Relaxed structures from a DFT study of the aqueous cleavage of the Si-Ge bond of SiH2(OH)-Ge(GeH3)3 (a cluster model of SiGe) by F⁻; 3 further explicit waters

They can include metastable forms and fragments. Learned potentials proposed many of the starting structures.

The reactants' complex (1 F, 4 Ge, 18 H, 4 O and 1 Si atoms, charge -1, singlet), relaxed in B3LYP-D4 in a continuum of water:
28
pbc="F F F"
O 0.476 -1.581 -1.618
Si 1.374 -0.203 -1.444
Ge 0.912 0.946 0.603
Ge 1.883 -0.232 2.508
Ge 1.893 3.18 0.534
Ge -1.48 1.183 1.018
F -1.907 -1.352 -2.285
O -2.193 1.168 -2.891
O -0.031 -3.201 0.57
O -2.732 -2.944 -0.328
H -2.1 0.209 -2.641
H 2.802 -0.614 -1.454
H 1.141 0.717 -2.591
H 3.345 -0.643 2.227
H 1.09 -1.515 2.847
H 1.871 0.664 3.766
H 1.273 4.022 -0.603
H 3.419 3.115 0.301
H 1.648 3.922 1.866
H -1.717 1.778 2.424
H -2.134 2.139 -0.006
H -2.207 -0.175 0.942
H -2.173 1.642 -2.046
H -0.504 -1.481 -1.907
H 0.181 -2.682 1.361
H 0.234 -2.623 -0.185
H -1.868 -3.1 0.105
H -2.498 -2.338 -1.075

The products' complex (1 F, 4 Ge, 18 H, 4 O and 1 Si atoms, charge -1, singlet), relaxed in B3LYP-D4 in a continuum of water:
28
pbc="F F F"
O 2.019 0.692 -0.188
Si 2.026 1.497 1.173
Ge -2.347 -0.758 0.705
Ge -1.636 0.321 -1.363
Ge -3.356 0.856 2.228
Ge -0.567 -2.014 1.794
F 0.503 1.865 1.686
O 2.363 -1.823 -0.792
O 1.815 1.64 -2.617
O 2.226 -1.019 -3.48
H -3.446 -1.786 0.329
H 2.6 0.75 2.325
H 2.666 2.839 1.078
H -0.982 1.689 -1.093
H -2.867 0.557 -2.269
H -0.636 -0.559 -2.139
H -4.547 1.572 1.556
H -3.879 0.157 3.503
H -2.336 1.929 2.658
H 0.556 -1.099 2.317
H -1.131 -2.811 2.991
H 0.059 -3.028 0.81
H 1.599 -2.319 -0.46
H 2.21 -0.873 -0.487
H 1.876 1.327 -1.659
H 0.884 1.877 -2.735
H 2.263 -1.414 -2.579
H 2.065 -0.066 -3.293

An intermediate (1 F, 4 Ge, 18 H, 4 O and 1 Si atoms, charge -1, singlet), relaxed in B3LYP-D4 in a continuum of water:
28
pbc="F F F"
O -0.643 1.932 1.969
Si -1.412 0.984 3.044
Ge 0.911 -1.31 -0.13
Ge -1.507 -1.791 0.218
Ge 1.44 -3.628 -0.872
Ge 0.496 -0.484 -2.453
F -1.186 1.584 4.543
O 1.523 2.969 -1.072
O -1.192 2.578 -0.685
O 1.865 1.618 1.311
H 0.346 1.815 1.779
H -2.861 1.066 2.797
H -0.867 -0.384 3.093
H -2.321 -0.496 0.532
H -2.295 -2.447 -0.959
H -1.801 -2.717 1.436
H 1.522 -4.647 0.305
H 0.46 -4.293 -1.888
H 2.834 -3.739 -1.563
H 0.284 -1.554 -3.569
H 1.644 0.417 -3.009
H -0.769 0.423 -2.578
H 0.54 2.868 -1.021
H 1.79 2.378 -1.794
H -1.128 2.31 0.258
H -1.344 1.75 -1.169
H 1.814 0.676 1.02
H 1.859 2.122 0.459

An intermediate (1 F, 4 Ge, 18 H, 4 O and 1 Si atoms, charge -1, singlet), relaxed in B3LYP-D4 in a continuum of water:
28
pbc="F F F"
O 0.176 -0.416 -2.083
Si 0.792 1.027 -1.424
Ge -0.983 0.882 0.405
Ge -1.566 3.071 1.353
Ge -0.28 -0.353 2.411
Ge -3.175 -0.102 -0.083
F 2.069 1.036 -2.653
O 2.591 -2.075 0.327
O 3.84 -1.058 -1.975
O 0.055 -2.675 -0.568
H 0.656 -0.705 -2.877
H 1.83 1.043 -0.356
H 0.258 2.326 -1.911
H -2.201 4.02 0.301
H -2.574 3.005 2.531
H -0.325 3.825 1.902
H -0.893 0.165 3.741
H -0.629 -1.864 2.35
H 1.26 -0.287 2.606
H -3.875 0.593 -1.282
H -4.193 -0.051 1.088
H -3.054 -1.599 -0.474
H 2.469 -1.38 0.994
H 1.671 -2.326 0.064
H 3.4 -1.394 -1.161
H 3.285 -0.308 -2.263
H -0.009 -1.85 -1.11
H -0.593 -2.554 0.143

A reactant or product on its own (4 Ge, 12 H, 1 O and 1 Si atoms, singlet), relaxed in B3LYP-D4 in a continuum of water:
18
pbc="F F F"
O -2.605 1.214 1.399
Si -1.359 1.763 0.431
Ge 0.138 -0.005 -0.145
Ge 2.057 0.851 -1.386
Ge 0.917 -1.064 1.913
Ge -1.02 -1.677 -1.494
H -2.37 0.685 2.178
H -2.038 2.332 -0.759
H -0.616 2.856 1.118
H 1.61 1.502 -2.712
H 2.82 1.908 -0.56
H 3.032 -0.299 -1.718
H 1.787 -2.298 1.595
H -0.278 -1.527 2.774
H 1.761 -0.081 2.753
H -0.072 -2.844 -1.841
H -1.53 -1.062 -2.815
H -2.233 -2.254 -0.732
